Relaxed structures from a DFT study of CF3COOH adsorbed on amorphous HfO2 with 6.7 OH per nm²

They can include metastable forms and reference structures, such as a clean host or a free molecule. Learned potentials proposed many of the starting structures, and made any amorphous part.

A slab (C2F3H15Hf28O65), relaxed in r2SCAN+rVV10 with the first 49 atoms held:
113
Lattice="11.0452 0 0 -0.3012 10.8186 0 0 0 34" pbc="T T F"
H 3.936 6.808 5
O 4.146 7.473 5.655
H 0.503 1.544 6.021
H 2.618 3.776 6.006
O 1.034 0.885 6.479
O 1.971 3.436 6.627
H 6.892 8.544 6.691
O 1.544 9.102 6.869
O 9.528 8.735 7.066
Hf 3.057 7.979 7.209
H 4.377 10.627 7.22
O 2.018 6.307 7.3
O 4.565 9.685 7.311
O 6.901 8.257 7.61
Hf -0.088 9.996 7.559
O 10.165 4.413 7.75
Hf 2.333 1.742 7.914
O 4.261 1.958 7.916
Hf 1.026 4.792 7.981
H 6.879 6.044 7.958
O 9.872 0.572 8.287
O 6.962 5.309 8.578
O 7.571 2.533 8.751
Hf 8.725 8.243 8.782
O 1.72 0.124 8.932
Hf 5.617 9.168 9.042
O 1.548 3.061 9.13
Hf 8.717 4.309 9.109
O 3.958 7.954 9.117
Hf 5.618 2.347 9.356
O 9.403 6.454 9.389
O 10.53 9.066 9.431
O 5.564 0.263 9.567
Hf 8.797 1.012 9.78
O 7.66 9.826 9.836
O 0.983 5.385 9.872
O 5.046 4.194 9.951
O 6.887 7.56 9.973
O 9.74 2.813 10.215
Hf 6.206 5.764 10.69
O 1.466 8.172 10.661
Hf 0.733 10.249 10.7
Hf -0.152 6.857 10.828
Hf 0.517 3.438 10.92
O 7.726 4.499 10.956
O 4.279 2.079 11.061
O 6.846 1.814 11.203
Hf 3.387 7.977 11.179
O 5.192 9.052 11.168
O 9.962 0.176 11.254
O 0.992 1.492 11.342
O 4.186 6.122 11.35
O 2.807 10.194 11.547
O 10.284 5.046 11.581
Hf 5.155 0.292 11.66
Hf 7.384 8.722 11.735
Hf 4.031 3.967 11.799
O 9.405 8.111 11.778
O 2.075 3.976 12.165
O 6.774 6.875 12.441
O 6.696 10.457 12.518
Hf 7.458 3.1 12.615
O 5.786 4.268 12.627
O 0.456 9.922 12.717
O 0.376 6.883 12.903
Hf 10.776 1.078 12.98
O -0.077 3.171 13.195
O 2.993 8.15 13.245
O 8.852 1.746 13.291
O 4.44 0.168 13.561
Hf 10.233 5.145 13.56
Hf 10.157 8.604 13.732
O 8.272 4.713 13.802
O 7.938 8.716 13.847
Hf 2.25 10.121 13.758
H 5.755 4.941 13.907
O 3.85 2.9 14.041
O 1.534 1.268 14.074
O 6.523 1.815 14.135
Hf 1.858 3.346 14.139
O 3.212 5.346 14.068
Hf 7.944 0.11 14.209
Hf 7.469 6.65 14.293
O 9.641 10.504 14.344
Hf 1.87 6.865 14.364
O 9.482 6.827 14.608
O 0.738 5.064 14.805
O 5.847 5.45 14.799
O 0.956 8.664 14.855
Hf 4.818 1.474 15.091
O 3.037 10.77 15.677
Hf 4.135 4.975 15.834
O 6.454 10.118 15.754
O 6.725 7.553 16.081
H 6.584 8.544 16.065
O 2.403 3.684 16.206
O 2.804 6.624 16.232
O 8.118 0.993 16.351
H 7.885 1.925 16.448
O 4.981 3.199 16.43
H 1.665 4.203 16.549
H 2.48 10.787 16.46
H 6.033 7.078 16.643
C 6.885 0.2 16.779
O 5.852 0.984 16.945
H 2.951 7.175 17.003
H 5.392 2.887 17.241
O 5.028 6.028 17.372
F 8.148 9.614 17.919
H 5.615 5.581 17.988
C 7.021 10.32 18.084
F 6.062 9.467 18.485
F 7.526 0.388 19.065

A slab (C2F3H15Hf28O65), relaxed in r2SCAN+rVV10 with the first 49 atoms held:
113
Lattice="11.0452 0 0 -0.3012 10.8186 0 0 0 34" pbc="T T F"
H 3.936 6.808 5
O 4.146 7.473 5.655
H 0.503 1.544 6.021
H 2.618 3.776 6.006
O 1.034 0.885 6.479
O 1.971 3.436 6.627
H 6.892 8.544 6.691
O 1.544 9.102 6.869
O 9.528 8.735 7.066
Hf 3.057 7.979 7.209
H 4.377 10.627 7.22
O 2.018 6.307 7.3
O 4.565 9.685 7.311
O 6.901 8.257 7.61
Hf -0.088 9.996 7.559
O 10.165 4.413 7.75
Hf 2.333 1.742 7.914
O 4.261 1.958 7.916
Hf 1.026 4.792 7.981
H 6.879 6.044 7.958
O 9.872 0.572 8.287
O 6.962 5.309 8.578
O 7.571 2.533 8.751
Hf 8.725 8.243 8.782
O 1.72 0.124 8.932
Hf 5.617 9.168 9.042
O 1.548 3.061 9.13
Hf 8.717 4.309 9.109
O 3.958 7.954 9.117
Hf 5.618 2.347 9.356
O 9.403 6.454 9.389
O 10.53 9.066 9.431
O 5.564 0.263 9.567
Hf 8.797 1.012 9.78
O 7.66 9.826 9.836
O 0.983 5.385 9.872
O 5.046 4.194 9.951
O 6.887 7.56 9.973
O 9.74 2.813 10.215
Hf 6.206 5.764 10.69
O 1.466 8.172 10.661
Hf 0.733 10.249 10.7
Hf -0.152 6.857 10.828
Hf 0.517 3.438 10.92
O 7.726 4.499 10.956
O 4.279 2.079 11.061
O 6.846 1.814 11.203
Hf 3.387 7.977 11.179
O 5.192 9.052 11.168
O 9.947 0.159 11.266
O 0.974 1.464 11.318
O 4.172 6.108 11.331
Hf 5.158 0.3 11.638
O 10.286 5.049 11.582
O 2.804 10.169 11.551
Hf 4.015 4.008 11.749
Hf 7.382 8.702 11.749
O 9.402 8.087 11.791
O 2.096 3.831 12.188
O 6.729 6.883 12.467
O 6.686 10.459 12.513
Hf 7.477 3.114 12.621
O 5.747 4.203 12.627
O 0.451 9.89 12.72
O 0.396 6.863 12.914
Hf 10.781 1.061 12.977
O -0.075 3.16 13.136
O 3.03 8.096 13.239
O 8.851 1.714 13.259
O 4.417 0.19 13.529
Hf 10.22 5.142 13.568
Hf 10.163 8.585 13.748
Hf 2.249 10.088 13.748
O 8.276 4.697 13.789
O 7.945 8.758 13.84
H 5.798 4.851 13.917
O 1.599 1.201 14.019
O 3.194 5.162 14.037
O 6.567 1.864 14.136
Hf 7.922 0.125 14.17
Hf 1.813 3.309 14.187
Hf 7.423 6.694 14.374
Hf 1.938 6.799 14.369
O 9.644 10.508 14.38
O 3.842 2.831 14.452
O 9.461 6.827 14.613
O 0.746 5.053 14.813
O 5.889 5.297 14.837
O 0.997 8.608 14.857
Hf 4.939 1.288 15.125
O 10.939 2.459 15.739
O 3.109 10.645 15.711
O 6.201 10.628 15.685
Hf 4.219 4.657 15.802
O 6.628 7.639 15.949
H 6.119 9.691 15.953
O 2.973 6.445 16.163
O 2.32 3.674 16.387
H 6.055 7.127 16.54
H 2.53 10.631 16.478
H 1.659 4.348 16.604
F 8.89 1.074 16.675
C 0.122 1.769 16.719
O 5.026 2.778 16.669
H 1.848 2.486 16.996
H 3.188 6.914 16.973
C 10.049 0.909 17.345
O 1.237 1.686 17.367
F 10.06 10.437 17.35
H 5.539 2.806 17.478
O 4.947 5.536 17.478
H 5.649 5.202 18.037
F 9.829 1.299 18.608

A slab (C2F3H15Hf28O65), relaxed in r2SCAN+rVV10 with the first 49 atoms held:
113
Lattice="11.0452 0 0 -0.3012 10.8186 0 0 0 34" pbc="T T F"
H 3.936 6.808 5
O 4.146 7.473 5.655
H 0.503 1.544 6.021
H 2.618 3.776 6.006
O 1.034 0.885 6.479
O 1.971 3.436 6.627
H 6.892 8.544 6.691
O 1.544 9.102 6.869
O 9.528 8.735 7.066
Hf 3.057 7.979 7.209
H 4.377 10.627 7.22
O 2.018 6.307 7.3
O 4.565 9.685 7.311
O 6.901 8.257 7.61
Hf -0.088 9.996 7.559
O 10.165 4.413 7.75
Hf 2.333 1.742 7.914
O 4.261 1.958 7.916
Hf 1.026 4.792 7.981
H 6.879 6.044 7.958
O 9.872 0.572 8.287
O 6.962 5.309 8.578
O 7.571 2.533 8.751
Hf 8.725 8.243 8.782
O 1.72 0.124 8.932
Hf 5.617 9.168 9.042
O 1.548 3.061 9.13
Hf 8.717 4.309 9.109
O 3.958 7.954 9.117
Hf 5.618 2.347 9.356
O 9.403 6.454 9.389
O 10.53 9.066 9.431
O 5.564 0.263 9.567
Hf 8.797 1.012 9.78
O 7.66 9.826 9.836
O 0.983 5.385 9.872
O 5.046 4.194 9.951
O 6.887 7.56 9.973
O 9.74 2.813 10.215
Hf 6.206 5.764 10.69
O 1.466 8.172 10.661
Hf 0.733 10.249 10.7
Hf -0.152 6.857 10.828
Hf 0.517 3.438 10.92
O 7.726 4.499 10.956
O 4.279 2.079 11.061
O 6.846 1.814 11.203
Hf 3.387 7.977 11.179
O 5.192 9.052 11.168
O 9.948 0.156 11.267
O 0.973 1.47 11.335
O 4.176 6.11 11.331
O 2.801 10.162 11.541
Hf 5.146 0.301 11.63
O 10.299 5.033 11.594
Hf 7.384 8.704 11.742
Hf 4.029 4.008 11.774
O 9.41 8.086 11.783
O 2.094 3.835 12.16
O 6.734 6.887 12.473
O 6.671 10.458 12.501
Hf 7.47 3.12 12.623
O 5.767 4.242 12.647
O 0.455 9.9 12.73
O 0.396 6.864 12.909
Hf 10.784 1.055 12.988
O -0.077 3.147 13.231
O 3.038 8.108 13.245
O 8.856 1.724 13.253
O 4.373 0.27 13.495
Hf 10.229 5.151 13.577
Hf 10.166 8.591 13.746
O 8.279 4.705 13.8
O 7.959 8.766 13.808
Hf 2.257 10.086 13.765
H 5.829 4.865 13.98
O 3.219 5.166 13.97
Hf 7.919 0.127 14.142
O 1.574 1.218 14.066
O 6.571 1.863 14.144
Hf 1.851 3.294 14.157
O 3.905 2.863 14.357
Hf 7.429 6.703 14.374
Hf 1.945 6.801 14.373
O 9.635 10.516 14.389
O 9.462 6.835 14.612
O 0.764 5.049 14.803
O 5.896 5.312 14.907
O 1.005 8.589 14.853
Hf 4.941 1.27 15.137
Hf 4.147 4.618 15.719
O 3.166 10.599 15.678
O 6.233 10.63 15.67
O 6.707 7.763 15.914
H 6.198 9.68 15.915
O 3.049 6.428 16.134
O 2.325 3.6 16.251
H 3.036 10.083 16.491
H 1.656 4.181 16.631
O 5.025 2.784 16.651
H 6.328 7.446 16.74
H 3.185 7.14 16.81
H 4.801 2.609 17.569
O 3.47 8.591 17.628
O 4.901 5.26 17.684
H 5.676 4.788 18.005
H 4.966 6.239 18.034
F 4.76 0.155 18.297
C 4.534 8.562 18.263
O 5.284 7.584 18.501
F 6.349 10.04 18.793
C 5.027 9.895 18.892
F 4.695 9.943 20.189

A slab (C2F3H15Hf28O65), relaxed in r2SCAN+rVV10 with the first 49 atoms held:
113
Lattice="11.0452 0 0 -0.3012 10.8186 0 0 0 34" pbc="T T F"
H 3.936 6.808 5
O 4.146 7.473 5.655
H 0.503 1.544 6.021
H 2.618 3.776 6.006
O 1.034 0.885 6.479
O 1.971 3.436 6.627
H 6.892 8.544 6.691
O 1.544 9.102 6.869
O 9.528 8.735 7.066
Hf 3.057 7.979 7.209
H 4.377 10.627 7.22
O 2.018 6.307 7.3
O 4.565 9.685 7.311
O 6.901 8.257 7.61
Hf -0.088 9.996 7.559
O 10.165 4.413 7.75
Hf 2.333 1.742 7.914
O 4.261 1.958 7.916
Hf 1.026 4.792 7.981
H 6.879 6.044 7.958
O 9.872 0.572 8.287
O 6.962 5.309 8.578
O 7.571 2.533 8.751
Hf 8.725 8.243 8.782
O 1.72 0.124 8.932
Hf 5.617 9.168 9.042
O 1.548 3.061 9.13
Hf 8.717 4.309 9.109
O 3.958 7.954 9.117
Hf 5.618 2.347 9.356
O 9.403 6.454 9.389
O 10.53 9.066 9.431
O 5.564 0.263 9.567
Hf 8.797 1.012 9.78
O 7.66 9.826 9.836
O 0.983 5.385 9.872
O 5.046 4.194 9.951
O 6.887 7.56 9.973
O 9.74 2.813 10.215
Hf 6.206 5.764 10.69
O 1.466 8.172 10.661
Hf 0.733 10.249 10.7
Hf -0.152 6.857 10.828
Hf 0.517 3.438 10.92
O 7.726 4.499 10.956
O 4.279 2.079 11.061
O 6.846 1.814 11.203
Hf 3.387 7.977 11.179
O 5.192 9.052 11.168
O 9.947 0.159 11.266
O 0.974 1.464 11.318
O 4.171 6.108 11.332
Hf 5.158 0.3 11.638
O 10.286 5.049 11.581
O 2.804 10.169 11.551
Hf 4.015 4.008 11.748
Hf 7.382 8.701 11.749
O 9.402 8.087 11.791
O 2.096 3.83 12.189
O 6.729 6.883 12.467
O 6.686 10.458 12.514
Hf 7.476 3.114 12.621
O 5.746 4.202 12.627
O 0.451 9.89 12.72
O 0.397 6.863 12.914
Hf 10.781 1.061 12.977
O -0.075 3.16 13.136
O 3.03 8.096 13.239
O 8.851 1.715 13.258
O 4.416 0.192 13.529
Hf 10.22 5.142 13.568
Hf 10.162 8.585 13.748
Hf 2.249 10.088 13.747
O 8.276 4.697 13.789
O 7.945 8.758 13.841
H 5.798 4.851 13.917
O 1.6 1.201 14.018
O 3.194 5.161 14.038
O 6.567 1.864 14.137
Hf 7.922 0.126 14.169
Hf 1.812 3.309 14.188
Hf 7.423 6.694 14.374
Hf 1.938 6.799 14.368
O 9.643 10.508 14.38
O 3.841 2.831 14.456
O 9.462 6.827 14.613
O 0.745 5.053 14.814
O 5.889 5.297 14.837
O 0.997 8.608 14.857
Hf 4.94 1.288 15.126
O 10.943 2.46 15.733
O 3.111 10.644 15.711
O 6.201 10.628 15.686
Hf 4.22 4.656 15.802
O 6.628 7.638 15.95
H 6.12 9.69 15.953
O 2.974 6.445 16.163
O 2.319 3.677 16.39
H 6.055 7.125 16.541
H 2.536 10.621 16.481
H 1.66 4.354 16.605
F 8.885 1.091 16.671
C 0.12 1.777 16.72
O 5.027 2.777 16.67
H 1.844 2.497 17
H 3.189 6.914 16.973
C 10.042 0.921 17.343
F 10.049 10.448 17.347
O 1.23 1.698 17.375
H 5.544 2.806 17.477
O 4.946 5.535 17.479
H 5.646 5.2 18.04
F 9.822 1.309 18.606

A slab (C2F3H15Hf28O65), relaxed in r2SCAN+rVV10 with the first 49 atoms held:
113
Lattice="11.0452 0 0 -0.3012 10.8186 0 0 0 34" pbc="T T F"
H 3.936 6.808 5
O 4.146 7.473 5.655
H 0.503 1.544 6.021
H 2.618 3.776 6.006
O 1.034 0.885 6.479
O 1.971 3.436 6.627
H 6.892 8.544 6.691
O 1.544 9.102 6.869
O 9.528 8.735 7.066
Hf 3.057 7.979 7.209
H 4.377 10.627 7.22
O 2.018 6.307 7.3
O 4.565 9.685 7.311
O 6.901 8.257 7.61
Hf -0.088 9.996 7.559
O 10.165 4.413 7.75
Hf 2.333 1.742 7.914
O 4.261 1.958 7.916
Hf 1.026 4.792 7.981
H 6.879 6.044 7.958
O 9.872 0.572 8.287
O 6.962 5.309 8.578
O 7.571 2.533 8.751
Hf 8.725 8.243 8.782
O 1.72 0.124 8.932
Hf 5.617 9.168 9.042
O 1.548 3.061 9.13
Hf 8.717 4.309 9.109
O 3.958 7.954 9.117
Hf 5.618 2.347 9.356
O 9.403 6.454 9.389
O 10.53 9.066 9.431
O 5.564 0.263 9.567
Hf 8.797 1.012 9.78
O 7.66 9.826 9.836
O 0.983 5.385 9.872
O 5.046 4.194 9.951
O 6.887 7.56 9.973
O 9.74 2.813 10.215
Hf 6.206 5.764 10.69
O 1.466 8.172 10.661
Hf 0.733 10.249 10.7
Hf -0.152 6.857 10.828
Hf 0.517 3.438 10.92
O 7.726 4.499 10.956
O 4.279 2.079 11.061
O 6.846 1.814 11.203
Hf 3.387 7.977 11.179
O 5.192 9.052 11.168
O 9.969 0.176 11.24
O 0.999 1.495 11.353
O 4.185 6.129 11.355
O 2.782 10.167 11.537
Hf 5.199 0.301 11.646
O 10.286 5.05 11.591
Hf 4.035 3.953 11.814
O 9.402 8.109 11.818
Hf 7.377 8.736 11.768
O 2.063 4.027 12.157
O 6.784 6.884 12.448
Hf 7.476 3.114 12.608
O 5.805 4.327 12.615
O 6.683 10.459 12.594
O 0.444 9.904 12.719
O 0.405 6.861 12.92
Hf 10.742 1.064 12.975
O -0.083 3.16 13.181
O 8.824 1.717 13.295
O 3.004 8.135 13.265
O 4.375 0.183 13.486
Hf 10.267 5.14 13.573
Hf 2.232 10.101 13.729
O 3.843 2.87 13.831
O 8.3 4.727 13.787
Hf 10.15 8.607 13.759
H 5.775 4.971 13.857
O 7.902 8.7 13.908
O 1.511 1.252 14.088
O 6.503 1.933 14.079
Hf 1.856 3.315 14.09
O 3.259 5.327 14.111
Hf 7.895 0.161 14.343
Hf 7.506 6.644 14.294
O 9.621 10.498 14.308
Hf 1.891 6.844 14.382
O 9.512 6.818 14.63
O 0.788 5.01 14.82
O 5.878 5.447 14.799
O 0.968 8.64 14.871
Hf 4.787 1.482 14.961
O 5.857 10.778 15.598
O 3.029 10.797 15.682
Hf 4.206 4.928 15.831
H 5.528 9.936 15.922
O 2.627 3.463 16.134
O 6.896 7.401 16.239
H 2.649 0.123 16.345
O 8.559 1.242 16.257
O 2.873 6.561 16.26
O 5.207 3.092 16.387
H 6.168 3.175 16.442
O 8.178 9.866 16.55
H 7.311 8.181 16.648
H 1.928 3.725 16.743
H 6.224 6.899 16.824
C 8.731 0.205 16.944
H 2.961 7.089 17.056
O 5.145 5.917 17.411
H 5.61 5.369 18.049
F 10.62 0.803 18.236
C 9.337 0.408 18.347
F 8.677 1.359 19.025
F 9.012 10.108 19.074

A slab (C2F3H15Hf28O65), relaxed in r2SCAN+rVV10 with the first 49 atoms held:
113
Lattice="11.0452 0 0 -0.3012 10.8186 0 0 0 34" pbc="T T F"
H 3.936 6.808 5
O 4.146 7.473 5.655
H 0.503 1.544 6.021
H 2.618 3.776 6.006
O 1.034 0.885 6.479
O 1.971 3.436 6.627
H 6.892 8.544 6.691
O 1.544 9.102 6.869
O 9.528 8.735 7.066
Hf 3.057 7.979 7.209
H 4.377 10.627 7.22
O 2.018 6.307 7.3
O 4.565 9.685 7.311
O 6.901 8.257 7.61
Hf -0.088 9.996 7.559
O 10.165 4.413 7.75
Hf 2.333 1.742 7.914
O 4.261 1.958 7.916
Hf 1.026 4.792 7.981
H 6.879 6.044 7.958
O 9.872 0.572 8.287
O 6.962 5.309 8.578
O 7.571 2.533 8.751
Hf 8.725 8.243 8.782
O 1.72 0.124 8.932
Hf 5.617 9.168 9.042
O 1.548 3.061 9.13
Hf 8.717 4.309 9.109
O 3.958 7.954 9.117
Hf 5.618 2.347 9.356
O 9.403 6.454 9.389
O 10.53 9.066 9.431
O 5.564 0.263 9.567
Hf 8.797 1.012 9.78
O 7.66 9.826 9.836
O 0.983 5.385 9.872
O 5.046 4.194 9.951
O 6.887 7.56 9.973
O 9.74 2.813 10.215
Hf 6.206 5.764 10.69
O 1.466 8.172 10.661
Hf 0.733 10.249 10.7
Hf -0.152 6.857 10.828
Hf 0.517 3.438 10.92
O 7.726 4.499 10.956
O 4.279 2.079 11.061
O 6.846 1.814 11.203
Hf 3.387 7.977 11.179
O 5.192 9.052 11.168
O 9.969 0.176 11.24
O 0.999 1.495 11.353
O 4.185 6.128 11.355
O 2.782 10.167 11.537
Hf 5.199 0.301 11.646
O 10.286 5.05 11.591
Hf 4.035 3.954 11.814
O 9.402 8.109 11.818
Hf 7.377 8.736 11.768
O 2.063 4.027 12.157
O 6.784 6.883 12.448
Hf 7.477 3.114 12.608
O 5.805 4.326 12.615
O 6.683 10.459 12.595
O 0.444 9.904 12.719
O 0.405 6.861 12.92
Hf 10.742 1.063 12.975
O -0.084 3.16 13.181
O 8.824 1.717 13.295
O 3.004 8.136 13.265
O 4.375 0.183 13.486
Hf 10.267 5.14 13.573
Hf 2.232 10.101 13.729
O 3.843 2.871 13.833
O 8.3 4.727 13.787
Hf 10.15 8.607 13.759
H 5.775 4.97 13.857
O 7.902 8.7 13.907
O 1.511 1.252 14.088
O 6.504 1.933 14.079
Hf 1.856 3.315 14.09
O 3.259 5.328 14.11
Hf 7.895 0.16 14.343
Hf 7.506 6.643 14.294
O 9.621 10.498 14.308
Hf 1.891 6.844 14.382
O 9.512 6.818 14.63
O 0.788 5.01 14.82
O 5.878 5.446 14.799
O 0.968 8.64 14.871
Hf 4.788 1.482 14.961
O 5.857 10.778 15.599
O 3.029 10.798 15.682
Hf 4.205 4.928 15.83
H 5.53 9.937 15.925
O 2.625 3.465 16.134
O 6.895 7.399 16.239
H 2.649 0.125 16.345
O 8.559 1.241 16.26
O 2.873 6.56 16.26
O 5.206 3.091 16.388
H 6.166 3.174 16.445
O 8.175 9.866 16.546
H 7.31 8.179 16.649
H 1.924 3.735 16.739
H 6.223 6.898 16.824
C 8.728 0.203 16.945
H 2.962 7.087 17.056
O 5.144 5.916 17.41
H 5.608 5.369 18.05
F 10.637 0.712 18.243
C 9.331 0.398 18.35
F 8.725 1.397 19.006
F 8.934 10.113 19.097
